Relaxed structures: Fm-3m Pd(100) on I4/mcm TlInSe2(100)

15 cells of Pd(100) on 2 of TlInSe2(100), with [011] along [010]; the film is strained by −0.3% and −2.4% in the plane and +2.1% along its normal. The learned potential PET-MAD placed the film on the substrate, for up to three pairs of terminations. DFT then relaxed up to 6 Å on each side of the interface, with the rest of the substrate held and the rest of the film rigid, and the same atoms of each slab alone.

The interface (In24Pd90Se48Tl24), relaxed in r2SCAN+rVV10:
186
Lattice="0 8.0701 0 -13.7324 0 0 0 0 48" pbc="T T F"
Se -6.873 1.442 6.753
Se -0.007 1.442 6.753
Se -10.309 6.632 6.751
Se -3.443 6.632 6.751
In -8.588 8.065 8.047
In -1.722 8.065 8.047
In -12.021 0.009 8.051
In -5.154 0.009 8.051
Tl -8.588 4.011 8.235
Tl -1.722 4.011 8.235
Tl -12.021 4.059 8.238
Tl -5.155 4.059 8.238
Se -10.299 1.412 9.49
Se -3.433 1.412 9.49
Se -6.868 6.66 9.488
Se -0.002 6.66 9.488
Se -6.866 2.636 10.759
Se 0 2.636 10.759
Se -10.299 5.432 10.758
Se -3.433 5.432 10.758
Tl -12.016 0 12.152
Tl -8.583 0 12.152
Tl -5.15 0 12.152
Tl -1.716 0 12.152
In -12.016 4.035 12.152
In -8.583 4.035 12.152
In -5.15 4.035 12.152
In -1.716 4.035 12.152
Se -10.299 2.634 13.553
Se -3.433 2.634 13.553
Se -6.866 5.436 13.553
Se 0 5.436 13.553
Se -6.866 1.401 14.786
Se 0 1.401 14.786
Se -10.299 6.669 14.786
Se -3.433 6.669 14.786
In -12.016 0 16.187
In -8.583 0 16.187
In -5.15 0 16.187
In -1.716 0 16.187
Tl -12.016 4.035 16.187
Tl -8.583 4.035 16.187
Tl -5.15 4.035 16.187
Tl -1.716 4.035 16.187
Se -10.299 1.401 17.588
Se -3.433 1.401 17.588
Se -6.866 6.669 17.588
Se 0 6.669 17.588
Se -6.866 2.634 18.821
Se 0 2.634 18.821
Se -10.299 5.436 18.821
Se -3.433 5.436 18.821
Tl -12.016 0 20.222
Tl -8.583 0 20.222
Tl -5.15 0 20.222
Tl -1.716 0 20.222
In -12.016 4.035 20.222
In -8.583 4.035 20.222
In -5.15 4.035 20.222
In -1.716 4.035 20.222
Se -10.299 2.634 21.623
Se -3.433 2.634 21.623
Se -6.866 5.436 21.623
Se 0 5.436 21.623
Se -6.866 1.401 22.856
Se 0 1.401 22.856
Se -10.299 6.669 22.856
Se -3.433 6.669 22.856
In -12.016 0 24.257
In -8.583 0 24.257
In -5.15 0 24.257
In -1.716 0 24.257
Tl -12.016 4.035 24.257
Tl -8.583 4.035 24.257
Tl -5.15 4.035 24.257
Tl -1.716 4.035 24.257
Se -0.028 6.589 25.549
Se -3.399 1.475 25.556
Se -10.329 1.383 25.669
Se -6.86 6.719 25.687
Se -7.511 3.09 27.343
Se -0.474 3.494 27.349
Se -4.095 4.718 27.342
Se -10.577 5.334 27.457
Tl -12.966 0.753 27.662
Tl -5.614 0.891 27.73
Tl -2.522 7.273 27.734
Tl -8.83 7.793 28.585
In -12.394 4.357 29.029
In -2.317 4.15 29.17
In -5.761 3.929 29.256
In -8.929 4.214 29.261
Se -2.948 1.401 29.87
Se -11.105 1.529 29.885
Se -0.176 6.828 29.883
Se -5.756 6.914 29.897
Pd -7.215 5.437 31.141
Pd -9.763 0.086 31.349
Pd -7.103 2.769 31.267
Pd -4.386 2.804 31.26
Pd -12.609 2.86 31.281
Pd -4.335 5.448 31.26
Pd -1.645 5.5 31.317
Pd -4.34 0.089 31.441
Pd -1.555 0.124 31.444
Pd -12.519 0.151 31.397
Pd -7.135 0.152 31.373
Pd -1.55 2.82 31.352
Pd -9.776 2.855 31.378
Pd -12.538 5.505 31.4
Pd -9.907 5.536 31.351
Pd -5.72 4.138 33.292
Pd -0.237 4.147 33.34
Pd -8.444 4.167 33.311
Pd -2.989 4.165 33.311
Pd -8.456 6.831 33.346
Pd -5.732 6.812 33.345
Pd -11.19 1.484 33.369
Pd -8.429 1.466 33.358
Pd -5.724 1.476 33.375
Pd -2.978 1.467 33.367
Pd -0.198 1.5 33.41
Pd -11.219 4.174 33.374
Pd -2.976 6.815 33.407
Pd -11.175 6.854 33.406
Pd -0.212 6.859 33.373
Pd -7.087 2.818 35.346
Pd -4.341 2.815 35.349
Pd -7.078 5.494 35.348
Pd -12.569 0.128 35.372
Pd -9.817 0.131 35.365
Pd -7.082 0.113 35.359
Pd -4.346 0.116 35.363
Pd -1.592 0.125 35.366
Pd -12.569 2.824 35.37
Pd -9.82 2.817 35.352
Pd -1.608 2.821 35.355
Pd -12.587 5.506 35.359
Pd -9.815 5.499 35.358
Pd -4.356 5.488 35.35
Pd -1.595 5.496 35.357
Pd -11.204 1.467 37.344
Pd -8.458 1.467 37.344
Pd -5.712 1.467 37.344
Pd -2.965 1.467 37.344
Pd -0.219 1.467 37.344
Pd -11.204 4.157 37.344
Pd -8.458 4.157 37.344
Pd -5.712 4.157 37.344
Pd -2.965 4.157 37.344
Pd -0.219 4.157 37.344
Pd -11.204 6.847 37.344
Pd -8.458 6.847 37.344
Pd -5.712 6.847 37.344
Pd -2.965 6.847 37.344
Pd -0.219 6.847 37.344
Pd -12.582 0.116 39.321
Pd -9.835 0.116 39.321
Pd -7.089 0.116 39.321
Pd -4.343 0.116 39.321
Pd -1.596 0.116 39.321
Pd -12.582 2.806 39.321
Pd -9.835 2.806 39.321
Pd -7.089 2.806 39.321
Pd -4.343 2.806 39.321
Pd -1.596 2.806 39.321
Pd -12.582 5.496 39.321
Pd -9.835 5.496 39.321
Pd -7.089 5.496 39.321
Pd -4.343 5.496 39.321
Pd -1.596 5.496 39.321
Pd -11.209 1.462 41.287
Pd -8.462 1.462 41.287
Pd -5.716 1.462 41.287
Pd -2.969 1.462 41.287
Pd -0.223 1.462 41.287
Pd -11.209 4.152 41.287
Pd -8.462 4.152 41.287
Pd -5.716 4.152 41.287
Pd -2.969 4.152 41.287
Pd -0.223 4.152 41.287
Pd -11.209 6.842 41.287
Pd -8.462 6.842 41.287
Pd -5.716 6.842 41.287
Pd -2.969 6.842 41.287
Pd -0.223 6.842 41.287

The strained slab of Fm-3m Pd(100) alone (Pd90), relaxed in r2SCAN+rVV10:
90
Lattice="0 8.0701 0 -13.7324 0 0 0 0 23.04" pbc="T T F"
Pd -12.565 0.133 6.594
Pd -9.822 0.125 6.595
Pd -7.075 0.128 6.594
Pd -4.326 0.122 6.595
Pd -1.578 0.123 6.596
Pd -12.561 2.824 6.594
Pd -9.814 2.816 6.595
Pd -7.068 2.818 6.594
Pd -4.323 2.81 6.598
Pd -1.577 2.813 6.594
Pd -12.577 5.514 6.595
Pd -9.827 5.505 6.593
Pd -7.083 5.509 6.596
Pd -4.337 5.5 6.595
Pd -1.594 5.503 6.594
Pd -11.194 1.475 8.559
Pd -8.448 1.471 8.557
Pd -5.702 1.467 8.557
Pd -2.954 1.467 8.557
Pd -0.206 1.473 8.557
Pd -11.198 4.165 8.557
Pd -8.45 4.162 8.559
Pd -5.706 4.158 8.559
Pd -2.959 4.157 8.558
Pd -0.213 4.162 8.556
Pd -5.707 6.847 8.556
Pd -2.961 6.847 8.558
Pd -11.201 6.855 8.558
Pd -8.455 6.852 8.558
Pd -0.216 6.852 8.558
Pd -12.572 0.129 10.534
Pd -9.826 0.128 10.534
Pd -7.079 0.125 10.532
Pd -4.332 0.123 10.533
Pd -1.586 0.124 10.533
Pd -12.569 2.818 10.533
Pd -9.822 2.818 10.533
Pd -7.075 2.815 10.533
Pd -4.33 2.813 10.532
Pd -1.583 2.814 10.534
Pd -12.574 5.509 10.532
Pd -9.828 5.508 10.533
Pd -7.081 5.505 10.533
Pd -4.335 5.503 10.534
Pd -1.588 5.503 10.533
Pd -11.199 1.47 12.504
Pd -8.452 1.47 12.504
Pd -5.706 1.47 12.504
Pd -2.959 1.47 12.504
Pd -0.213 1.47 12.504
Pd -11.199 4.16 12.504
Pd -8.452 4.16 12.504
Pd -5.706 4.16 12.504
Pd -2.959 4.16 12.504
Pd -0.213 4.16 12.504
Pd -11.199 6.85 12.504
Pd -8.452 6.85 12.504
Pd -5.706 6.85 12.504
Pd -2.959 6.85 12.504
Pd -0.213 6.85 12.504
Pd -12.576 0.119 14.481
Pd -9.83 0.119 14.481
Pd -7.083 0.119 14.481
Pd -4.337 0.119 14.481
Pd -1.59 0.119 14.481
Pd -12.576 2.809 14.481
Pd -9.83 2.809 14.481
Pd -7.083 2.809 14.481
Pd -4.337 2.809 14.481
Pd -1.59 2.809 14.481
Pd -12.576 5.499 14.481
Pd -9.83 5.499 14.481
Pd -7.083 5.499 14.481
Pd -4.337 5.499 14.481
Pd -1.59 5.499 14.481
Pd -11.203 1.465 16.447
Pd -8.457 1.465 16.447
Pd -5.71 1.465 16.447
Pd -2.964 1.465 16.447
Pd -0.217 1.465 16.447
Pd -11.203 4.155 16.447
Pd -8.457 4.155 16.447
Pd -5.71 4.155 16.447
Pd -2.964 4.155 16.447
Pd -0.217 4.155 16.447
Pd -11.203 6.845 16.447
Pd -8.457 6.845 16.447
Pd -5.71 6.845 16.447
Pd -2.964 6.845 16.447
Pd -0.217 6.845 16.447
